Relaxed structures: amorphous SiO2/HfO2 with an oxide layer of 75% Gd and 25% Nb

Each slab has the added oxide between SiO2 below and HfO2 above. Learned potentials melted, quenched and relaxed it. DFT then relaxed only its middle, for up to 12 steps.

A slab (Gd6Hf24Nb2O110Si24), relaxed in r2SCAN:
166
Lattice="10.5 0 0 0 10.5 0 0 0 29" pbc="T T F"
O 8.543 4.627 5.142
O 1.223 1.496 5.173
O 0.797 4.043 5.166
O 10.306 6.548 5.164
O 5.775 4.204 5.403
O 3.434 2.932 5.458
O 0.224 9.252 5.502
Si 10.056 5 5.647
Si 1.808 2.898 5.782
Si 1.114 0.074 5.955
Si 7.151 4.893 5.966
O 6.842 6.506 5.998
O 2.092 7.518 5.995
Si 0.482 7.724 6.046
O 2.669 10.062 6.008
O 4.549 8.046 6.304
Si 4.738 3.371 6.36
Si 3.081 8.616 6.642
Si 5.918 7.465 6.935
O 5.706 2.26 7.131
O 0.391 0.531 7.323
O 10.038 4.964 7.278
O 1.788 3.089 7.42
O 7.397 4.171 7.413
O 6.677 8.809 7.417
O 8.363 1.619 7.508
O 4.088 4.281 7.557
O 0.072 7.45 7.622
Si 7.131 2.637 7.898
Si 9.507 0.617 8.13
O 5.611 6.534 8.228
O 2.691 8.867 8.207
O 8.942 9.605 8.235
Si 2.647 4.184 8.292
O 1.87 5.605 8.282
Si 0.286 5.98 8.303
Si 7.537 9.067 8.763
O 2.683 0.868 9.208
O 6.999 2.492 9.483
Si 2.461 9.788 9.502
O 7.592 7.672 9.562
O 6.769 10.287 9.624
O 9.839 1.016 9.685
O 2.965 3.437 9.714
Si 6.335 6.607 9.702
O 10.252 5.853 9.812
O 1.023 9.574 10.238
Si 6.461 1.21 10.343
Si 3.294 1.945 10.254
O 6.697 5.215 10.333
O 4.885 1.689 10.473
O 5.27 7.374 10.639
O 3.621 9.429 10.553
Si 10.282 10.45 10.844
Si 0.06 5.412 11.348
Si 4.132 8.16 11.392
O 9.113 9.62 11.542
O 1.618 4.99 11.55
O 2.702 1.704 11.746
O 7.077 1.49 11.8
O 2.87 7.239 11.754
Gd 6.059 3.93 11.919
O 9.602 4.218 11.951
O 0.284 0.822 12.185
O 4.157 4.921 12.421
Si 2.775 5.73 12.458
O 10.185 6.558 12.467
O 4.748 8.772 12.774
Si 1.747 1.041 12.862
Gd 8.274 0.274 13.22
O 7.31 5.096 13.375
O 2.358 10.111 13.437
Nb 9.091 5.076 13.703
O 2.171 6.187 13.931
Gd 0.518 7.964 14.041
O 5.991 0.168 14.117
O 1.606 2.044 14.113
O 5.79 2.997 14.107
Nb 4.248 9.889 14.225
O 9.732 9.71 14.686
O 9.521 3.751 14.919
O 9.314 6.679 14.943
O 3.382 3.832 15.014
Si 5.024 4.011 15.108
O 3.799 1.187 15.263
Si 2.632 2.4 15.323
O 8.064 1.209 15.43
O 5.293 5.551 15.402
O 4.522 8.742 15.634
Hf 6.1 1.471 15.673
Gd 3.304 6.38 15.862
O 1.645 8.059 15.957
O 7.49 8.771 16.281
O 5.362 3.156 16.503
Hf 8.954 10.1 16.466
Hf 8.158 6.859 16.631
O 1.793 2.649 16.663
O 7.848 4.91 16.975
Gd 9.262 3.287 17.123
O 6.011 0.439 17.364
O 0.267 10.084 17.607
O 3.651 7.653 17.702
Hf 1.906 8.903 17.708
Hf 5.353 8.948 17.748
O 0.209 4.967 17.846
O 6.397 6.882 17.845
O 8.807 1.078 17.884
O 3.334 5.184 17.854
O 9.483 7.474 17.904
O 3.495 10.146 17.935
Gd 5.962 4.48 18.157
Hf 1.896 3.803 18.376
O 7.143 2.794 18.833
O 0.316 2.607 18.946
O 7.052 9.145 18.924
O 3.437 2.716 19.018
Hf 7.065 0.883 19.243
O 1.535 7.626 19.19
Hf 10.373 0.771 19.311
Hf 10.407 6.3 19.297
Hf 3.455 0.899 19.535
Hf 3.452 6.566 19.457
O 4.913 8.067 19.711
Hf 6.798 7.348 19.776
O 8.526 5.891 19.925
O 1.668 0.024 19.952
O 5.246 0.291 20.011
O 1.729 5.193 19.99
O 5.204 5.52 19.994
O 8.708 0.1 20.128
O 3.413 1.29 21.638
O 6.918 1.29 21.639
O 10.407 1.294 21.643
O 3.422 6.545 21.644
O 6.917 6.543 21.647
O 10.416 6.546 21.652
O 3.417 4.017 21.829
O 6.916 4.016 21.838
O 10.414 4.02 21.841
O 3.413 9.265 21.837
O 6.916 9.262 21.84
O 10.412 9.265 21.844
Hf 1.667 5.136 22.128
Hf 5.167 5.134 22.126
Hf 8.664 5.135 22.134
Hf 1.663 10.382 22.127
Hf 5.165 10.379 22.121
Hf 8.663 10.383 22.128
Hf 3.415 2.547 23.22
Hf 6.914 2.543 23.225
Hf 10.413 2.547 23.228
Hf 3.416 7.796 23.231
Hf 6.914 7.795 23.234
Hf 10.414 7.798 23.238
O 1.662 1.255 23.595
O 5.165 1.251 23.59
O 8.66 1.252 23.601
O 1.668 3.695 23.65
O 1.673 6.504 23.602
O 5.166 6.501 23.604
O 8.664 6.503 23.609
O 5.162 3.693 23.651
O 8.662 3.694 23.658
O 1.664 8.947 23.658
O 5.164 8.945 23.654
O 8.662 8.946 23.662

A slab (Gd6Hf24Nb2O110Si24), relaxed in r2SCAN:
166
Lattice="10.5 0 0 0 10.5 0 0 0 29" pbc="T T F"
O 4.267 8.167 5.008
O 4.216 2.88 5.136
O 5.078 5.465 5.062
O 3.462 0.288 5.251
O 9.48 2.924 5.448
O 1.594 2.156 5.53
O 6.843 3.628 5.5
O 1.657 8.867 5.647
Si 5.203 6.975 5.687
Si 3.172 1.799 5.807
Si 5.261 3.991 5.761
O 6.788 7.422 5.79
Si 3.259 9.254 5.758
O 10.28 0.239 5.883
O 8.656 5.58 5.971
O 9.494 8.159 6.019
Si 0.085 1.847 6.079
Si 8.335 3.964 6.075
Si 0.212 9.227 6.37
Si 8.275 7.118 6.451
O 4.516 6.729 7.127
O 3.715 9.208 7.329
O 3.427 1.845 7.418
O 4.916 3.97 7.374
O 0.013 2.103 7.681
O 8.313 3.641 7.656
O 0.502 9.185 7.989
O 8.092 7.309 8.072
Si 3.869 7.798 8.127
Si 4.4 2.756 8.347
Si 9.313 2.744 8.549
O 2.362 7.375 8.554
O 5.733 1.923 8.742
O 8.34 1.451 8.951
O 10.453 6.73 9.01
Si 0.981 8.011 9.028
Si 8.954 7.225 9.382
Si 6.88 1.065 9.524
O 4.678 8.072 9.506
O 6.356 10.04 9.482
O 3.722 3.391 9.675
O 9.762 3.509 9.863
O 9.143 8.689 10.022
O 8.151 6.354 10.471
Si 5.477 9.089 10.493
O 1.047 8.58 10.565
O 7.206 1.204 11.197
Si 3.797 3.765 11.279
Si 9.186 3.761 11.352
O 7.599 4.022 11.392
O 6.491 8.229 11.417
Si 10.102 8.886 11.411
O 9.838 0.001 11.534
O 5.077 4.764 11.584
O 4.572 9.937 11.554
O 2.416 4.582 11.679
Si 7.658 7.197 11.781
O 10.185 4.879 11.935
Si 8.651 0.957 12.039
O 4.025 2.433 12.135
O 9.357 2.399 12.229
Si 6.47 4.621 12.422
O 8.967 7.992 12.352
Si 1.137 4.743 12.659
O 7.08 6.102 12.84
O 0.647 8.757 12.909
Gd 5.607 1.373 13.097
Gd 2.964 9.485 13.057
O 8.138 0.35 13.435
O 1.177 6.136 13.511
O 1.044 3.469 13.623
O 4.077 7.514 13.563
O 6.328 3.62 13.684
Si 0.694 7.554 14.053
O 0.889 0.485 14.333
O 3.989 0.365 14.366
Hf 9.635 9.97 14.694
O 9.837 7.841 14.885
O 2.001 8.153 14.924
Hf 0.597 2.281 15.065
Nb 4.189 6.901 15.274
O 6.015 1.621 15.367
O 5.856 6.038 15.409
O 9.311 1.42 15.6
O 3.252 5.093 15.72
O 7.919 9.557 15.696
O 2.485 2.392 15.942
Gd 6.339 3.936 16.113
Gd 7.624 7.369 16.066
O 4.9 8.474 16.052
Hf 4.199 1.07 16.256
O 0.714 4.065 16.356
O 8.512 5.289 16.399
Hf 7.54 0.914 16.477
Si 2.36 3.997 16.526
O 0.034 9.733 16.742
O 0.872 6.69 16.892
Hf 1.656 8.534 16.903
O 4.635 2.842 17.209
O 3.063 10.13 17.281
O 7.556 2.654 17.472
Nb 9.978 5.598 17.61
O 5.595 0.206 17.68
O 3.268 7.42 17.754
O 8.993 7.326 17.986
O 6.368 7.394 17.953
O 2.583 3.997 18.133
O 8.175 0.09 18.19
Hf 4.917 8.766 18.158
O 6.119 4.642 18.526
O 9.652 3.895 18.565
Hf 10.009 10.001 18.699
O 1.139 8.749 18.936
O 0.585 1.1 19.097
Hf 4.48 3.657 19.077
Hf 7.715 3.641 19.334
Gd 2.549 0.229 19.44
O 0.782 5.742 19.376
Hf 7.633 7.44 19.527
Hf 2.334 6.958 19.55
Hf 6.899 0.558 19.683
O 5.95 2.305 19.729
Gd 1.031 3.438 19.676
O 6.244 9.124 19.735
O 3.602 8.799 19.95
O 3.289 2.191 20.022
O 3.609 5.464 20.041
O 8.309 5.565 20.016
O 8.514 1.882 20.111
O 8.896 8.969 20.087
O 2.185 0.242 21.672
O 7.435 0.239 21.672
O 2.185 3.74 21.674
O 7.433 3.741 21.674
O 2.185 7.241 21.671
O 7.435 7.237 21.671
O 4.713 0.242 21.873
O 9.965 0.238 21.872
O 4.713 3.744 21.872
O 9.963 3.736 21.873
O 4.714 7.242 21.87
O 9.964 7.239 21.869
Hf 3.602 1.992 22.156
Hf 8.852 1.987 22.158
Hf 3.602 5.493 22.157
Hf 8.853 5.488 22.156
Hf 3.602 8.991 22.157
Hf 8.853 8.989 22.156
Hf 0.941 0.237 23.259
Hf 6.188 0.24 23.259
Hf 0.939 3.736 23.259
Hf 6.188 3.741 23.26
Hf 0.938 7.237 23.258
Hf 6.19 7.24 23.258
O 2.236 1.989 23.63
O 7.483 1.989 23.628
O 2.236 5.491 23.63
O 7.487 5.492 23.631
O 2.236 8.989 23.63
O 7.485 8.992 23.628
O 5.042 1.993 23.685
O 10.295 1.986 23.684
O 5.045 5.494 23.683
O 10.296 5.487 23.681
O 5.044 8.99 23.683
O 10.295 8.987 23.683

A slab (Gd6Hf24Nb2O110Si24), relaxed in r2SCAN:
166
Lattice="10.5 0 0 0 10.5 0 0 0 29" pbc="T T F"
O 6.141 0.869 5.042
O 5.346 5.989 5.221
O 4.824 8.987 5.163
O 8.602 1.873 5.329
O 6.362 3.542 5.269
O 3.577 0.885 5.663
Si 7.016 2.098 5.669
Si 4.957 0.007 5.77
O 0.947 1.643 5.803
O 10.083 3.88 5.792
Si 5.143 7.518 5.83
O 1.465 5.712 5.897
O 9.335 6.486 5.853
Si 9.977 2.309 6.138
Si 5.979 4.816 6.199
Si 10.425 5.354 6.349
O 6.708 7.78 6.311
Si 2.174 0.802 6.483
O 1.809 9.721 6.455
Si 7.979 6.825 6.729
O 3.753 7.246 6.694
O 7.331 5.355 6.918
Si 2.366 6.455 7.048
O 6.782 2.084 7.282
O 5.356 10.391 7.368
O 5.014 4.557 7.479
O 1.222 7.476 7.593
O 9.706 1.882 7.685
Si 1.21 9.049 7.803
O 10.347 5.186 7.964
O 8.545 7.534 8.048
Si 6.513 0.741 8.139
O 2.41 1.189 8.079
O 10.334 9.829 8.078
O 2.702 5.34 8.175
O 7.905 10.429 8.158
Si 9.359 0.531 8.519
Si 4.13 4.897 8.796
Si 9.463 6.329 8.976
O 2.191 9.353 9.102
Si 2.478 0.404 9.486
O 4.073 3.417 9.513
O 6.096 1.457 9.559
O 4.807 5.976 9.757
O 0.11 7.127 9.861
O 9.349 0.941 10.102
O 8.478 5.704 10.082
O 3.839 0.766 10.215
Si 4.753 2.098 10.226
O 1.367 0.965 10.486
O 2.567 6.563 10.951
Si 10.486 1.287 11.191
Si 4.143 6.421 11.171
Si 0.994 6.845 11.176
O 4.85 7.808 11.497
O 4.859 2.63 11.762
O 0.008 2.799 11.75
O 0.452 5.437 11.813
O 0.869 8.166 12.106
O 4.546 5.234 12.246
Gd 7.741 5.728 12.151
O 2.414 3.694 12.442
O 10.396 0.199 12.462
Si 0.827 4.003 12.499
Si 4.036 3.712 12.675
Si 5.494 8.375 12.881
Si 1.082 9.535 12.951
O 5.675 9.936 12.958
O 2.503 10.184 13.024
O 6.72 7.365 13.218
O 8.051 1.482 13.652
O 8.003 4.114 13.697
O 9.099 6.322 13.878
O 0.22 4.12 14
O 4.287 8.089 14.024
O 4.407 3.307 14.174
Nb 9.135 0.229 14.341
Gd 4.176 0.073 14.439
O 0.389 9.288 14.413
Si 9.299 4.814 14.451
O 7.984 9.399 14.717
Gd 7.667 7.41 15.468
Gd 7.503 2.736 15.577
O 2.836 1.409 15.85
O 5.711 1.367 15.806
O 2.422 6.818 15.898
Nb 4.184 7.721 15.914
O 9.281 1.14 15.995
O 9.018 4.556 16.027
O 5.587 6.457 15.997
Hf 4.159 2.949 16.129
Hf 0.902 8.219 16.131
O 9.678 7.339 16.282
O 2.824 9.328 16.275
O 5.385 9.265 16.254
O 2.848 4.302 16.525
O 5.842 3.943 16.814
O 0.501 9.83 17.244
Hf 6.078 0.234 17.534
Hf 2.292 0.44 17.527
O 7.819 9.709 17.64
O 7.613 1.735 17.909
Hf 2.499 5.655 17.873
O 7.491 6.582 17.894
O 4.196 1.583 18.014
Gd 9.628 5.742 17.997
O 4.128 7.074 17.957
O 1.017 7.183 17.989
Hf 9.429 0.449 18.075
O 0.708 1.657 18.072
Hf 5.752 5.569 18.108
O 1.077 4.588 18.697
O 3.919 4.654 18.912
O 5.523 9.534 19.059
O 9.216 3.961 19.244
O 2.504 9.521 19.153
Gd 7.667 8.269 19.424
O 6.257 4.164 19.462
O 9.693 9.537 19.482
Hf 4.337 2.84 19.643
Hf 7.662 2.815 19.64
Hf 0.55 2.929 19.6
Hf 0.761 8.307 19.647
Hf 4.129 8.242 19.662
O 9.419 1.584 20.027
O 5.78 6.958 20.025
O 9.606 6.974 19.995
O 5.945 1.665 20.136
O 2.459 2.11 20.075
O 2.453 7.022 20.13
O 0.699 2.899 21.727
O 4.192 2.902 21.725
O 7.7 2.899 21.724
O 0.697 8.148 21.722
O 7.7 8.149 21.719
O 4.192 8.151 21.722
O 0.702 0.372 21.916
O 4.2 0.376 21.916
O 7.702 0.374 21.918
O 0.703 5.621 21.918
O 4.2 5.625 21.917
O 7.702 5.623 21.911
Hf 2.45 1.493 22.209
Hf 5.952 1.491 22.208
Hf 9.452 1.49 22.209
Hf 2.45 6.742 22.208
Hf 5.952 6.74 22.203
Hf 9.453 6.74 22.204
Hf 0.702 4.155 23.311
Hf 4.2 4.158 23.308
Hf 7.703 4.157 23.304
Hf 0.701 9.404 23.306
Hf 4.2 9.407 23.306
Hf 7.702 9.403 23.305
O 2.452 0.057 23.735
O 5.951 0.055 23.734
O 9.452 0.053 23.736
O 2.45 2.866 23.681
O 5.95 2.866 23.676
O 9.451 2.863 23.68
O 2.453 5.308 23.738
O 5.954 5.306 23.732
O 9.45 5.306 23.733
O 2.448 8.115 23.677
O 5.951 8.114 23.671
O 9.45 8.112 23.674

A slab (Gd6Hf24Nb2O110Si24), relaxed in r2SCAN:
166
Lattice="10.5 0 0 0 10.5 0 0 0 29" pbc="T T F"
O 1.266 4.502 5.02
O 0.423 7.21 5.129
O 9.204 5.132 5.197
O 2.024 1.841 5.346
O 6.231 4.824 5.385
O 1.295 9.807 5.413
O 7.524 7.031 5.454
O 6.347 9.361 5.535
Si 0.225 5.643 5.585
O 9.134 9.117 5.568
O 3.734 3.728 5.729
Si 2.143 3.384 5.849
Si 7.704 5.474 5.792
Si 0.193 8.676 5.853
O 3.873 10.435 5.937
Si 7.675 8.526 6.015
Si 2.305 0.413 6.079
Si 4.957 4.532 6.414
Si 5.14 9.681 6.61
O 4.251 5.845 7.052
O 0.579 5.734 7.178
O 7.866 5.01 7.34
O 4.654 8.32 7.349
O 1.551 3.405 7.391
O 0.396 8.59 7.445
O 5.615 3.677 7.63
O 7.579 8.41 7.641
O 2.048 0.667 7.663
O 5.914 10.472 7.812
O 7.849 2.363 8.079
Si 4.088 7.032 8.139
Si 7.139 3.821 8.159
Si 1.022 4.642 8.303
O 2.556 7.418 8.49
Si 7.001 9.549 8.635
Si 1.189 8.236 8.793
O 8.255 10.49 9.005
Si 2.348 0.353 9.257
O 10.223 4.657 9.316
O 2.228 4.792 9.448
O 4.936 6.599 9.404
Si 8.028 1.497 9.491
O 7.064 4.521 9.616
O 1.401 9.572 9.625
O 3.839 10.28 9.647
O 0.19 7.286 9.651
O 6.226 9.169 10.004
O 1.914 1.582 10.162
O 6.646 1.901 10.262
Si 10.214 5.94 10.368
O 9.08 1.567 10.793
Si 4.844 9.669 10.787
Si 7.392 5.23 11.018
O 8.747 6.097 10.994
Si 4.784 6.734 10.995
Si 2.247 4.904 11.082
O 4.321 8.211 11.387
O 0.842 5.61 11.507
O 3.607 5.712 11.507
O 6.172 6.143 11.568
Si 6.576 2.647 11.707
O 5.016 0.118 12.043
O 5.056 3.081 11.961
O 7.542 3.936 11.98
Gd 1.48 1.575 12.232
O 2.435 3.698 12.169
Si 8.705 0.92 12.288
O 8.464 9.818 12.288
O 1.65 9.896 12.576
O 7.249 1.576 12.773
O 9.905 1.356 13.273
Nb 4.181 4.127 13.408
Si 8.423 8.832 13.62
O 7.186 7.829 13.669
O 9.896 8.113 13.666
O 2.903 1.565 14.002
O 4.471 5.869 14.036
Nb 1.066 8.996 14.047
Gd 5.235 0.873 14.063
O 5.359 3.203 14.505
O 2.474 8.033 14.861
O 8.345 9.831 14.912
O 2.901 3.881 14.95
Hf 6.013 7.066 15.108
O 5.315 9.511 15.301
Si 2.525 2.322 15.416
O 0.929 10.237 15.4
O 6.792 5.427 15.512
Gd 9.607 1.14 15.664
O 6.828 1.301 15.75
O 0.498 5.652 15.683
Gd 2.579 5.944 15.675
O 0.997 2.547 15.948
O 8.821 3.172 16.142
O 3.626 1.655 16.413
Gd 6.644 3.469 16.436
O 4.387 7.137 16.54
Gd 3.489 9.262 16.606
Hf 7.004 10.015 16.566
O 7.095 7.912 16.675
Hf 10.274 4.284 16.776
O 8.745 0.126 17.57
O 2.624 5.326 17.868
O 8.968 5.503 17.948
O 5.45 10.278 17.939
O 2.42 0.105 18.094
O 5.97 5.343 18.148
O 5.428 2.78 18.395
Hf 7.446 6.858 18.375
Hf 3.936 1.446 18.509
Hf 4.185 6.573 18.497
O 0.316 3.677 18.641
O 3.026 8.123 18.802
O 0.219 8.716 19.125
O 5.664 7.675 19.256
O 7.892 8.569 19.275
O 2.836 2.674 19.474
O 7.808 3.224 19.548
Hf 9.282 10.05 19.48
Hf 2.091 4.439 19.623
Hf 9.294 4.517 19.743
Hf 1.875 9.552 19.675
Hf 6.079 4.1 19.753
Hf 5.981 9.584 19.801
O 4.017 5.345 20.144
O 4.176 0.22 20.182
O 7.462 0.356 20.246
O 0.455 0.487 20.241
O 7.559 5.705 20.199
O 0.514 5.567 20.289
O 2.268 4.399 21.842
O 5.772 4.391 21.845
O 9.268 4.395 21.842
O 2.263 9.646 21.841
O 5.769 9.642 21.847
O 9.26 9.645 21.845
O 2.268 1.67 22.043
O 9.266 1.67 22.046
O 2.266 6.922 22.027
O 5.765 6.916 22.035
O 9.263 6.919 22.032
O 5.769 1.667 22.05
Hf 0.515 0.555 22.331
Hf 4.016 0.555 22.337
Hf 7.517 0.553 22.338
Hf 0.515 5.805 22.32
Hf 4.014 5.803 22.325
Hf 7.515 5.8 22.325
Hf 2.268 3.141 23.428
Hf 5.77 3.138 23.432
Hf 9.27 3.141 23.43
Hf 2.264 8.386 23.421
Hf 5.766 8.383 23.425
Hf 9.264 8.384 23.424
O 0.517 4.43 23.793
O 4.016 4.429 23.797
O 7.52 4.428 23.8
O 0.516 7.234 23.847
O 0.511 9.675 23.796
O 4.011 9.674 23.799
O 7.514 9.672 23.805
O 0.519 1.989 23.859
O 4.018 1.989 23.864
O 7.52 1.987 23.866
O 4.013 7.234 23.851
O 7.515 7.232 23.852

A slab (Gd6Hf24Nb2O110Si24), relaxed in r2SCAN:
166
Lattice="10.5 0 0 0 10.5 0 0 0 29" pbc="T T F"
O 4.432 2.27 5.022
O 1.666 3.479 5.139
O 6.175 0.134 5.307
O 7.003 2.709 5.44
O 9.395 3.806 5.366
Si 5.783 1.675 5.749
O 8.606 9.774 5.691
Si 3.135 2.977 5.755
O 7.207 5.324 5.982
O 6.801 7.912 5.964
O 0.163 8.031 6.014
Si 0.353 3.848 6.09
Si 7.929 3.869 6.092
Si 7.053 9.508 6.133
O 0.58 0.2 6.247
O 3.737 4.37 6.32
Si 10.016 9.482 6.43
O 2.503 6.864 6.466
O 0.433 5.36 6.707
O 2.725 1.775 6.76
Si 6.63 6.561 6.869
Si 0.928 6.899 6.92
Si 3.577 5.791 7.066
Si 1.262 1.297 7.25
O 0.365 2.667 7.237
O 5.041 6.431 7.157
O 5.627 1.62 7.383
O 8.175 3.65 7.679
O 6.676 9.743 7.706
O 9.646 9.429 7.998
O 7.392 6.573 8.313
Si 6.426 0.661 8.441
O 2.892 5.455 8.497
O 0.65 7.372 8.475
O 1.536 0.612 8.679
O 7.923 1.244 8.704
Si 7.997 2.821 9.032
Si 10.317 8.575 9.196
O 6.56 3.312 9.647
O 9.348 5.444 9.686
Si 8.268 6.624 9.672
O 5.612 0.392 9.801
O 1.179 4.047 9.877
Si 2.651 4.772 9.948
O 3.277 9.63 9.864
O 9.24 2.948 10.049
O 9.034 7.988 9.976
O 5.266 5.615 10.054
Si 1.887 10.451 10.105
O 3.824 3.581 10.196
O 5.438 8.299 10.342
O 0.693 9.347 10.285
Si 5.366 4.035 10.447
Si 10.168 4.229 10.368
Si 4.723 9.76 10.584
Si 5.662 6.867 10.994
O 7.329 6.535 11.054
O 2.627 5.808 11.166
O 2.001 0.941 11.345
O 5.872 3.904 12.014
O 10.073 4.488 11.97
O 4.565 10.129 12.13
O 5.239 6.706 12.536
Gd 3.301 1.112 13.024
Gd 2.859 6.471 13.163
Gd 7.357 5.93 13.332
Si 5.299 3.412 13.487
O 3.679 3.55 13.488
Si 0.002 4.226 13.5
O 1.443 7.985 13.73
O 5.661 1.889 13.822
O 0.438 2.724 13.932
O 1.232 5.139 14.005
O 9.118 4.633 14.316
O 6.045 4.54 14.441
O 10.039 9.954 14.437
O 2.126 10.404 14.492
Si 0.956 9.216 14.599
O 8.697 7.113 14.806
Gd 9.644 1.401 15.204
O 6.279 7.048 15.163
O 7.191 9.577 15.276
Gd 2.323 3.603 15.358
O 3.635 5.73 15.359
O 3.609 1.666 15.619
Si 7.555 8.066 15.574
Gd 5.817 0.764 15.792
Nb 5.277 5.611 16.121
Nb 9.406 5.553 16.207
O 7.696 1.932 16.26
O 1.157 9.026 16.271
Hf 2.477 0.28 16.503
O 0.89 1.61 16.552
O 0.136 4.14 16.563
O 5.312 3.845 16.832
O 4.192 9.685 16.778
O 7.949 4.806 17.074
O 7.933 7.749 17.106
O 10.319 6.714 17.358
O 2.652 4.033 17.537
O 5.276 6.631 17.848
Hf 7.48 2.941 17.978
O 5.802 1.614 18.118
O 2.573 7.142 18.145
Hf 0.908 3.015 18.22
Hf 0.819 8.22 18.178
O 2.744 1.745 18.27
O 9.403 2.315 18.37
Hf 4.162 8.502 18.404
Hf 4.276 3.22 18.51
O 6.146 9.273 18.527
O 2.192 9.72 18.51
O 9.759 9.557 18.737
Hf 7.922 8.489 18.915
O 6.271 4.112 19.144
O 0.97 4.438 19.569
Hf 5.986 0.452 19.811
Hf 9.329 0.812 19.791
O 3.949 4.721 19.81
Hf 2.255 5.896 19.757
Hf 5.718 5.872 19.805
Hf 2.657 0.612 19.881
O 4.239 9.885 19.952
O 0.748 1.577 20.073
O 7.609 1.962 20.085
O 7.423 7.053 20.125
O 0.875 7.425 20.122
O 4.206 7.246 20.228
O 7.768 10.026 20.223
O 4.256 1.936 20.26
O 2.426 0.779 21.877
O 5.928 0.783 21.877
O 9.434 0.779 21.878
O 2.425 6.029 21.878
O 5.924 6.032 21.876
O 9.434 6.03 21.878
O 2.426 3.307 22.073
O 5.923 3.31 22.07
O 9.424 3.308 22.075
O 2.422 8.557 22.077
O 5.922 8.559 22.073
O 9.42 8.556 22.076
Hf 0.675 2.194 22.361
Hf 4.174 2.196 22.36
Hf 7.672 2.197 22.362
Hf 0.672 7.444 22.364
Hf 4.172 7.447 22.362
Hf 7.671 7.446 22.364
Hf 2.426 4.781 23.462
Hf 5.923 4.782 23.461
Hf 9.427 4.781 23.462
Hf 2.424 10.032 23.463
Hf 5.923 10.032 23.462
Hf 9.424 10.03 23.462
O 0.675 0.824 23.835
O 4.173 0.826 23.833
O 7.675 0.826 23.832
O 0.676 6.075 23.837
O 4.173 6.077 23.835
O 7.674 6.075 23.832
O 0.675 3.635 23.885
O 4.176 3.635 23.887
O 7.671 3.636 23.886
O 0.671 8.884 23.887
O 4.174 8.886 23.888
O 7.669 8.885 23.89
